Relaxed structures from a DFT study of PH3 adsorbed on bare NiSi(010), in the setting Pnma, whose b is the shortest axis

They can include metastable forms and reference structures, such as a clean host or a free molecule. Learned potentials proposed many of the starting structures, and made any amorphous part.

A slab (H3Ni40PSi40), relaxed in r2SCAN+rVV10 with the first 32 atoms held:
84
Lattice="10.1792 0 0 0 11.0949 0 0 0 24" pbc="T T F"
Si 4.181 0.468 5
Si 9.271 0.468 5
Si 1.636 2.305 5
Si 6.726 2.305 5
Ni 5.048 3.819 5
Ni 10.138 3.819 5
Ni 2.503 4.502 5
Ni 7.593 4.502 5
Si 4.181 6.016 5
Si 9.271 6.016 5
Si 1.636 7.853 5
Si 6.726 7.853 5
Ni 5.048 9.367 5
Ni 10.138 9.367 5
Ni 2.503 10.049 5
Ni 7.593 10.049 5
Ni 2.586 1.046 6.674
Ni 7.676 1.046 6.674
Ni 0.041 1.728 6.674
Ni 5.131 1.728 6.674
Si 3.453 3.242 6.674
Si 8.543 3.242 6.674
Si 0.908 5.079 6.674
Si 5.998 5.079 6.674
Ni 2.586 6.593 6.674
Ni 7.676 6.593 6.674
Ni 0.041 7.276 6.674
Ni 5.131 7.276 6.674
Si 3.453 8.79 6.674
Si 8.543 8.79 6.674
Si 0.908 10.627 6.674
Si 5.998 10.627 6.674
Si 4.18 5.854 8.202
Si 9.262 5.857 8.208
Si 1.637 8.007 8.206
Si 6.732 8.011 8.198
Ni 5.016 9.456 8.333
Si 4.165 0.558 8.41
Si 9.256 0.56 8.416
Si 1.634 2.211 8.423
Si 6.705 2.206 8.416
Ni 5.028 3.731 8.36
Ni 10.124 3.728 8.365
Ni 2.479 4.406 8.371
Ni 7.549 4.4 8.381
Ni 10.109 9.458 8.359
Ni 2.482 10.137 8.367
Ni 7.575 10.139 8.378
Ni 5.13 7.266 9.62
Ni 2.588 6.616 9.656
Ni 7.654 6.603 9.653
Ni 0.042 7.254 9.655
Si 0.886 5.157 9.92
Si 3.442 8.729 9.923
Si 8.518 8.703 9.922
Si 5.917 5.142 9.982
Ni 2.56 1.102 10.241
Ni 7.618 1.093 10.239
Ni 0 1.674 10.224
Ni 5.091 1.656 10.22
Si 3.556 3.348 10.202
Si 8.599 3.314 10.159
Si 6.006 10.531 10.159
Si 0.952 10.554 10.171
Ni 2.473 4.928 11.521
Ni 7.57 4.915 11.51
Ni 10.101 8.942 11.527
Si 9.225 0.024 11.618
Si 1.585 2.751 11.586
Si 6.665 2.786 11.562
Ni 10.071 4.18 11.614
Si 9.363 6.403 11.609
Si 4.247 6.472 11.56
Si 1.724 7.472 11.61
Si 6.844 7.474 11.611
Ni 5.015 8.908 11.551
Ni 2.436 9.69 11.616
Ni 7.517 9.703 11.595
Si 4.145 0.013 11.665
Ni 4.976 4.243 11.848
P 4.404 3.659 13.874
H 3.737 2.42 14.022
H 3.511 4.451 14.627
H 5.384 3.476 14.881

A slab (H3Ni40PSi40), relaxed in r2SCAN+rVV10 with the first 32 atoms held:
84
Lattice="10.1792 0 0 0 11.0949 0 0 0 24" pbc="T T F"
Si 4.181 0.468 5
Si 9.271 0.468 5
Si 1.636 2.305 5
Si 6.726 2.305 5
Ni 5.048 3.819 5
Ni 10.138 3.819 5
Ni 2.503 4.502 5
Ni 7.593 4.502 5
Si 4.181 6.016 5
Si 9.271 6.016 5
Si 1.636 7.853 5
Si 6.726 7.853 5
Ni 5.048 9.367 5
Ni 10.138 9.367 5
Ni 2.503 10.049 5
Ni 7.593 10.049 5
Ni 2.586 1.046 6.674
Ni 7.676 1.046 6.674
Ni 0.041 1.728 6.674
Ni 5.131 1.728 6.674
Si 3.453 3.242 6.674
Si 8.543 3.242 6.674
Si 0.908 5.079 6.674
Si 5.998 5.079 6.674
Ni 2.586 6.593 6.674
Ni 7.676 6.593 6.674
Ni 0.041 7.276 6.674
Ni 5.131 7.276 6.674
Si 3.453 8.79 6.674
Si 8.543 8.79 6.674
Si 0.908 10.627 6.674
Si 5.998 10.627 6.674
Si 9.252 5.907 8.235
Si 1.642 7.979 8.227
Si 6.697 2.271 8.349
Ni 10.129 3.775 8.323
Ni 2.49 4.434 8.35
Si 4.199 5.922 8.255
Si 6.717 7.955 8.256
Ni 10.113 9.428 8.347
Ni 7.592 10.108 8.343
Si 4.147 0.514 8.408
Si 9.31 0.501 8.39
Si 1.632 2.244 8.384
Ni 5.027 3.768 8.361
Ni 7.566 4.439 8.38
Ni 5.025 9.424 8.358
Ni 2.464 10.107 8.373
Ni 2.589 6.593 9.712
Ni 0.04 7.267 9.697
Ni 7.674 6.631 9.799
Ni 5.133 7.282 9.826
Si 0.866 5.153 9.914
Ni 7.685 1.074 9.958
Ni 0.086 1.728 10.043
Si 5.975 5.152 9.955
Si 3.425 8.756 9.971
Si 8.538 8.777 9.951
Ni 2.546 1.043 10.149
Ni 5.127 1.694 10.141
Si 3.44 3.224 10.105
Si 8.594 3.204 10.107
Si 6.043 10.606 10.09
Si 0.772 10.6 10.255
Ni 7.593 4.696 11.438
Ni 4.991 3.995 11.539
Ni 2.451 4.741 11.458
Ni 5.042 9.201 11.499
Si 6.734 2.54 11.631
Ni 10.076 4.085 11.561
Si 4.202 6.168 11.585
Si 9.316 6.304 11.595
Si 1.745 7.588 11.561
Si 6.828 7.782 11.579
Ni 10.071 8.876 11.591
Ni 2.396 9.816 11.617
Si 4.231 0.237 11.729
Si 1.574 2.604 11.699
Ni 7.658 9.937 11.68
H 9.058 9.764 12.466
Si 2.222 0.649 12.794
P 7.61 0.762 12.8
H 8.858 1.249 13.252
H 6.929 0.684 14.044

A slab (H3Ni40PSi40), relaxed in rev-vdW-DF2 with the first 32 atoms held:
84
Lattice="10.2708 0 0 0 11.1947 0 0 0 24.216" pbc="T T F"
Si 4.219 0.472 5.045
Si 9.354 0.472 5.045
Si 1.651 2.326 5.045
Si 6.787 2.326 5.045
Ni 5.093 3.853 5.045
Ni 10.229 3.853 5.045
Ni 2.526 4.543 5.045
Ni 7.661 4.543 5.045
Si 4.219 6.07 5.045
Si 9.354 6.07 5.045
Si 1.651 7.924 5.045
Si 6.787 7.924 5.045
Ni 5.093 9.451 5.045
Ni 10.229 9.451 5.045
Ni 2.526 10.139 5.045
Ni 7.661 10.139 5.045
Ni 2.609 1.055 6.734
Ni 7.745 1.055 6.734
Ni 0.041 1.744 6.734
Ni 5.177 1.744 6.734
Si 3.484 3.271 6.734
Si 8.62 3.271 6.734
Si 0.916 5.125 6.734
Si 6.052 5.125 6.734
Ni 2.609 6.652 6.734
Ni 7.745 6.652 6.734
Ni 0.041 7.341 6.734
Ni 5.177 7.341 6.734
Si 3.484 8.869 6.734
Si 8.62 8.869 6.734
Si 0.916 10.723 6.734
Si 6.052 10.723 6.734
Si 4.186 0.495 8.427
Si 9.344 0.493 8.437
Si 1.629 2.301 8.431
Si 6.764 2.306 8.427
Ni 5.081 3.837 8.416
Ni 10.213 3.831 8.416
Ni 2.51 4.52 8.396
Ni 7.644 4.52 8.42
Si 4.211 6.032 8.373
Si 9.334 6.03 8.374
Si 1.637 7.972 8.374
Si 6.763 7.964 8.38
Ni 5.062 9.477 8.431
Ni 10.217 9.479 8.429
Ni 2.51 10.161 8.404
Ni 7.649 10.164 8.407
Ni 2.608 6.664 9.971
Ni 7.736 6.676 10.015
Ni 0.029 7.323 9.996
Ni 5.156 7.332 10.017
Ni 7.724 1.077 10.141
Ni 5.149 1.722 10.135
Si 3.495 3.31 10.13
Si 8.644 3.271 10.137
Si 0.929 5.141 10.066
Si 6.05 5.153 10.079
Si 3.444 8.871 10.127
Si 8.616 8.852 10.074
Si 6.08 10.706 10.123
Ni 2.599 1.089 10.164
Ni 0.04 1.707 10.167
Si 0.993 10.686 10.168
Ni 7.631 4.62 11.633
Ni 5.072 9.373 11.634
Ni 10.206 9.354 11.629
Si 4.226 0.291 11.709
Si 9.327 0.297 11.713
Si 1.661 2.531 11.738
Si 6.78 2.487 11.729
Ni 5.05 3.937 11.66
Ni 10.189 3.948 11.657
Ni 2.495 4.662 11.655
Si 4.257 6.101 11.745
Si 9.378 6.091 11.725
Si 1.656 7.811 11.712
Si 6.808 7.893 11.741
Ni 7.613 10.049 11.668
Ni 2.481 10.002 11.887
P 1.94 10.55 13.954
H 1.188 0.546 14.175
H 1.136 9.665 14.726
H 2.956 10.778 14.929

A slab (H3Ni40PSi40), relaxed in vdW-DF2 with the first 32 atoms held:
84
Lattice="10.5823 0 0 0 11.5342 0 0 0 24.9504" pbc="T T F"
Si 4.347 0.486 5.198
Si 9.638 0.486 5.198
Si 1.701 2.396 5.198
Si 6.992 2.396 5.198
Ni 5.248 3.97 5.198
Ni 10.54 3.97 5.198
Ni 2.602 4.68 5.198
Ni 7.894 4.68 5.198
Si 4.347 6.254 5.198
Si 9.638 6.254 5.198
Si 1.701 8.164 5.198
Si 6.992 8.164 5.198
Ni 5.248 9.738 5.198
Ni 10.54 9.738 5.198
Ni 2.602 10.447 5.198
Ni 7.894 10.447 5.198
Ni 2.688 1.087 6.938
Ni 7.98 1.087 6.938
Ni 0.043 1.796 6.938
Ni 5.334 1.796 6.938
Si 3.59 3.37 6.938
Si 8.881 3.37 6.938
Si 0.944 5.28 6.938
Si 6.236 5.28 6.938
Ni 2.688 6.854 6.938
Ni 7.98 6.854 6.938
Ni 0.043 7.564 6.938
Ni 5.334 7.564 6.938
Si 3.59 9.138 6.938
Si 8.881 9.138 6.938
Si 0.944 11.048 6.938
Si 6.236 11.048 6.938
Si 4.293 0.469 8.64
Si 6.961 2.416 8.644
Si 4.317 6.23 8.64
Si 9.6 6.221 8.628
Si 1.669 8.204 8.635
Si 6.945 8.197 8.639
Ni 7.898 10.429 8.65
Si 9.615 0.469 8.652
Si 1.666 2.404 8.655
Ni 5.253 4.001 8.662
Ni 10.542 3.992 8.663
Ni 2.606 4.644 8.652
Ni 7.896 4.645 8.67
Ni 5.235 9.779 8.683
Ni 10.548 9.778 8.684
Ni 2.6 10.422 8.659
Ni 2.657 6.902 10.323
Ni 0 7.511 10.337
Ni 2.666 1.142 10.419
Ni 7.951 1.134 10.383
Ni 0.027 1.726 10.406
Ni 5.296 1.749 10.35
Si 3.61 3.348 10.398
Si 8.918 3.316 10.404
Si 0.972 5.322 10.378
Si 6.246 5.337 10.387
Ni 7.943 6.908 10.355
Ni 5.282 7.526 10.377
Si 8.889 9.093 10.374
Si 6.277 11.084 10.388
Si 3.559 9.126 10.461
Si 1.048 11.051 10.456
Ni 5.229 4.005 11.921
Ni 10.519 4.021 11.923
Ni 2.586 4.694 11.927
Ni 7.871 4.666 11.902
Ni 5.246 9.749 11.912
Ni 10.516 9.72 11.9
Ni 7.869 10.399 11.931
Si 4.367 0.345 12.017
Si 9.607 0.337 12.045
Si 9.615 6.154 12.049
Si 1.659 8.179 12.035
Si 6.977 2.522 12.058
Si 1.692 2.563 12.07
Si 4.345 6.157 12.077
Si 6.983 8.252 12.068
Ni 2.59 10.351 12.232
P 2.152 10.839 14.429
H 1.448 0.488 14.767
H 1.373 9.934 15.19
H 3.22 10.989 15.351

A slab (H3Ni40PSi40), relaxed in RPBE with the first 32 atoms held:
84
Lattice="10.3644 0 0 0 11.2968 0 0 0 24.4368" pbc="T T F"
Si 4.257 0.476 5.091
Si 9.44 0.476 5.091
Si 1.666 2.347 5.091
Si 6.848 2.347 5.091
Ni 5.14 3.889 5.091
Ni 10.322 3.889 5.091
Ni 2.549 4.584 5.091
Ni 7.731 4.584 5.091
Si 4.257 6.125 5.091
Si 9.44 6.125 5.091
Si 1.666 7.996 5.091
Si 6.848 7.996 5.091
Ni 5.14 9.537 5.091
Ni 10.322 9.537 5.091
Ni 2.549 10.232 5.091
Ni 7.731 10.232 5.091
Ni 2.633 1.065 6.795
Ni 7.816 1.065 6.795
Ni 0.042 1.759 6.795
Ni 5.224 1.759 6.795
Si 3.516 3.301 6.795
Si 8.699 3.301 6.795
Si 0.924 5.171 6.795
Si 6.107 5.171 6.795
Ni 2.633 6.713 6.795
Ni 7.816 6.713 6.795
Ni 0.042 7.408 6.795
Ni 5.224 7.408 6.795
Si 3.516 8.95 6.795
Si 8.699 8.95 6.795
Si 0.924 10.82 6.795
Si 6.107 10.82 6.795
Si 4.261 5.939 8.326
Si 9.437 5.942 8.331
Si 1.662 8.187 8.33
Si 6.833 8.184 8.336
Ni 5.119 3.782 8.533
Ni 10.296 3.783 8.525
Ni 2.512 4.475 8.489
Ni 7.695 4.471 8.513
Ni 5.087 9.662 8.544
Ni 10.295 9.658 8.536
Ni 2.524 10.337 8.525
Ni 7.715 10.34 8.521
Si 4.234 0.591 8.564
Si 9.434 0.587 8.572
Si 1.648 2.245 8.559
Si 6.832 2.239 8.569
Ni 2.624 6.727 9.744
Ni 7.808 6.737 9.775
Ni 0.039 7.377 9.778
Ni 5.194 7.392 9.777
Si 0.906 5.24 10.081
Si 6.076 5.265 10.081
Si 8.669 8.857 10.078
Si 3.423 8.874 10.157
Ni 7.774 1.127 10.422
Ni 2.588 1.153 10.409
Ni 0.01 1.696 10.431
Ni 5.164 1.703 10.43
Si 3.545 3.409 10.357
Si 8.752 3.386 10.37
Si 1.075 10.684 10.424
Si 6.184 10.736 10.364
Ni 2.517 5.08 11.742
Ni 7.692 5.052 11.723
Si 1.734 7.497 11.742
Ni 5.125 9.074 11.701
Ni 10.291 9.061 11.714
Si 4.165 11.232 11.697
Si 9.396 11.272 11.739
Si 1.615 2.845 11.823
Si 6.791 2.831 11.793
Ni 5.068 4.284 11.816
Ni 10.254 4.297 11.831
Si 4.381 6.545 11.797
Si 9.528 6.546 11.792
Si 6.953 7.566 11.795
Ni 7.673 9.821 11.833
Ni 2.493 9.728 12.12
P 2.08 10.159 14.27
H 1.419 0.072 14.631
H 1.266 9.282 15.04
H 3.151 10.261 15.206

A slab (H3Ni40PSi40), relaxed in rev-vdW-DF2 with the first 32 atoms held:
84
Lattice="10.2708 0 0 0 11.1947 0 0 0 24.216" pbc="T T F"
Si 4.219 0.472 5.045
Si 9.354 0.472 5.045
Si 1.651 2.326 5.045
Si 6.787 2.326 5.045
Ni 5.093 3.853 5.045
Ni 10.229 3.853 5.045
Ni 2.526 4.543 5.045
Ni 7.661 4.543 5.045
Si 4.219 6.07 5.045
Si 9.354 6.07 5.045
Si 1.651 7.924 5.045
Si 6.787 7.924 5.045
Ni 5.093 9.451 5.045
Ni 10.229 9.451 5.045
Ni 2.526 10.139 5.045
Ni 7.661 10.139 5.045
Ni 2.609 1.055 6.734
Ni 7.745 1.055 6.734
Ni 0.041 1.744 6.734
Ni 5.177 1.744 6.734
Si 3.484 3.271 6.734
Si 8.62 3.271 6.734
Si 0.916 5.125 6.734
Si 6.052 5.125 6.734
Ni 2.609 6.652 6.734
Ni 7.745 6.652 6.734
Ni 0.041 7.341 6.734
Ni 5.177 7.341 6.734
Si 3.484 8.869 6.734
Si 8.62 8.869 6.734
Si 0.916 10.723 6.734
Si 6.052 10.723 6.734
Si 9.32 5.997 8.338
Si 1.635 8.003 8.344
Si 4.212 0.515 8.441
Si 1.62 2.294 8.427
Ni 5.081 3.803 8.429
Ni 10.209 3.811 8.431
Ni 2.508 4.493 8.432
Ni 7.637 4.494 8.408
Si 4.214 5.994 8.352
Si 6.77 7.982 8.356
Ni 5.078 9.501 8.44
Ni 10.201 9.514 8.438
Ni 2.509 10.182 8.416
Ni 7.655 10.188 8.413
Si 9.334 0.539 8.46
Si 6.775 2.268 8.475
Ni 2.612 6.666 9.914
Ni 0.019 7.33 9.89
Si 0.895 5.189 10.029
Ni 7.736 6.664 9.958
Ni 5.182 7.318 9.951
Si 3.474 8.801 10.025
Si 8.582 8.824 10.033
Ni 2.591 1.069 10.115
Si 6.061 5.143 10.053
Ni 0.04 1.722 10.229
Ni 5.161 1.709 10.222
Si 3.497 3.273 10.179
Si 8.648 3.302 10.169
Si 0.901 10.746 10.179
Si 6.106 10.732 10.152
Ni 7.763 1.101 10.265
Ni 7.648 4.704 11.643
Ni 2.492 4.753 11.588
Ni 5.056 9.337 11.573
Ni 10.176 9.282 11.558
Ni 2.441 9.931 11.607
Si 4.138 0.257 11.741
Ni 5.059 3.979 11.661
Ni 10.194 4.036 11.66
Si 4.296 6.145 11.724
Si 9.421 6.203 11.73
Si 1.623 7.75 11.71
Si 6.792 7.811 11.745
Ni 7.603 9.973 11.658
Si 1.66 2.597 11.752
Si 6.787 2.554 11.776
Si 9.331 0.263 11.862
H 9.63 0.874 13.21
P 2.888 1.427 13.346
H 2.046 0.466 13.979
H 3.341 2.162 14.492

A slab (H3Ni40PSi40), relaxed in vdW-DF2 with the first 32 atoms held:
84
Lattice="10.5823 0 0 0 11.5342 0 0 0 24.9504" pbc="T T F"
Si 4.347 0.486 5.198
Si 9.638 0.486 5.198
Si 1.701 2.396 5.198
Si 6.992 2.396 5.198
Ni 5.248 3.97 5.198
Ni 10.54 3.97 5.198
Ni 2.602 4.68 5.198
Ni 7.894 4.68 5.198
Si 4.347 6.254 5.198
Si 9.638 6.254 5.198
Si 1.701 8.164 5.198
Si 6.992 8.164 5.198
Ni 5.248 9.738 5.198
Ni 10.54 9.738 5.198
Ni 2.602 10.447 5.198
Ni 7.894 10.447 5.198
Ni 2.688 1.087 6.938
Ni 7.98 1.087 6.938
Ni 0.043 1.796 6.938
Ni 5.334 1.796 6.938
Si 3.59 3.37 6.938
Si 8.881 3.37 6.938
Si 0.944 5.28 6.938
Si 6.236 5.28 6.938
Ni 2.688 6.854 6.938
Ni 7.98 6.854 6.938
Ni 0.043 7.564 6.938
Ni 5.334 7.564 6.938
Si 3.59 9.138 6.938
Si 8.881 9.138 6.938
Si 0.944 11.048 6.938
Si 6.236 11.048 6.938
Si 1.658 2.412 8.636
Si 4.319 6.204 8.625
Si 9.587 6.214 8.616
Si 1.663 8.214 8.622
Si 6.96 8.195 8.63
Ni 2.608 10.437 8.65
Ni 7.906 10.445 8.65
Si 4.333 0.482 8.652
Si 9.61 0.505 8.672
Si 6.972 2.387 8.694
Ni 5.258 3.975 8.668
Ni 10.538 3.982 8.67
Ni 2.606 4.629 8.69
Ni 7.892 4.633 8.654
Ni 5.254 9.786 8.685
Ni 10.53 9.796 8.691
Ni 2.666 1.122 10.334
Si 0.923 5.371 10.345
Ni 2.66 6.895 10.3
Ni 7.939 6.898 10.343
Ni 5.314 7.517 10.327
Ni 10.568 7.532 10.291
Si 3.597 9.045 10.33
Si 8.84 9.069 10.348
Si 3.619 3.295 10.428
Si 8.916 3.343 10.417
Si 6.261 5.325 10.367
Si 0.942 11.134 10.411
Si 6.312 11.098 10.387
Ni 7.987 1.162 10.511
Ni 0.027 1.748 10.465
Ni 5.316 1.727 10.461
Ni 2.587 4.751 11.814
Ni 10.484 9.718 11.809
Ni 5.211 9.754 11.85
Ni 2.538 10.322 11.832
Ni 5.238 4.029 11.91
Ni 10.522 4.074 11.917
Ni 7.881 4.696 11.915
Ni 7.841 10.352 11.924
Si 4.36 6.176 12.04
Si 1.62 8.196 12.034
Si 4.238 0.33 12.054
Si 1.704 2.621 12.054
Si 6.975 2.558 12.119
Si 9.632 6.201 12.063
Si 6.936 8.222 12.099
Si 9.582 0.324 12.177
H 9.862 0.971 13.499
P 2.967 1.521 13.718
H 2.182 0.576 14.422
H 3.405 2.337 14.801

A slab (H3Ni40PSi40), relaxed in RPBE with the first 32 atoms held:
84
Lattice="10.3644 0 0 0 11.2968 0 0 0 24.4368" pbc="T T F"
Si 4.257 0.476 5.091
Si 9.44 0.476 5.091
Si 1.666 2.347 5.091
Si 6.848 2.347 5.091
Ni 5.14 3.889 5.091
Ni 10.322 3.889 5.091
Ni 2.549 4.584 5.091
Ni 7.731 4.584 5.091
Si 4.257 6.125 5.091
Si 9.44 6.125 5.091
Si 1.666 7.996 5.091
Si 6.848 7.996 5.091
Ni 5.14 9.537 5.091
Ni 10.322 9.537 5.091
Ni 2.549 10.232 5.091
Ni 7.731 10.232 5.091
Ni 2.633 1.065 6.795
Ni 7.816 1.065 6.795
Ni 0.042 1.759 6.795
Ni 5.224 1.759 6.795
Si 3.516 3.301 6.795
Si 8.699 3.301 6.795
Si 0.924 5.171 6.795
Si 6.107 5.171 6.795
Ni 2.633 6.713 6.795
Ni 7.816 6.713 6.795
Ni 0.042 7.408 6.795
Ni 5.224 7.408 6.795
Si 3.516 8.95 6.795
Si 8.699 8.95 6.795
Si 0.924 10.82 6.795
Si 6.107 10.82 6.795
Si 4.265 5.946 8.339
Si 9.428 5.942 8.327
Si 1.659 8.181 8.33
Si 6.843 8.177 8.341
Si 1.637 2.264 8.532
Ni 5.123 3.781 8.534
Ni 10.294 3.787 8.535
Ni 2.512 4.478 8.507
Ni 7.697 4.469 8.507
Ni 5.109 9.66 8.544
Ni 10.279 9.659 8.521
Ni 2.525 10.327 8.512
Ni 7.714 10.342 8.525
Si 4.251 0.575 8.555
Si 9.427 0.597 8.581
Si 6.848 2.232 8.594
Ni 2.631 6.727 9.766
Ni 7.809 6.731 9.794
Ni 0.031 7.384 9.758
Ni 5.227 7.389 9.809
Si 6.088 5.245 10.087
Si 0.894 5.26 10.083
Si 3.485 8.85 10.069
Si 8.668 8.87 10.075
Ni 2.582 1.081 10.283
Si 3.509 3.351 10.341
Ni 0.032 1.72 10.422
Ni 5.18 1.72 10.409
Si 8.765 3.379 10.368
Si 0.893 10.779 10.374
Si 6.145 10.799 10.38
Ni 7.811 1.123 10.473
Ni 2.514 5.044 11.716
Ni 7.715 5.018 11.716
Ni 10.277 9.071 11.694
Ni 5.093 9.173 11.69
Si 6.814 2.791 11.817
Ni 5.067 4.214 11.778
Ni 10.302 4.252 11.834
Si 4.381 6.479 11.79
Si 9.556 6.516 11.771
Si 1.746 7.564 11.768
Si 6.917 7.621 11.774
Ni 2.446 9.843 11.756
Ni 7.671 9.872 11.796
Si 4.113 0.119 11.858
Si 1.694 2.757 11.905
Si 9.409 0.079 11.973
H 9.774 0.61 13.34
P 2.975 1.489 13.457
H 2.079 0.653 14.183
H 3.538 2.209 14.562
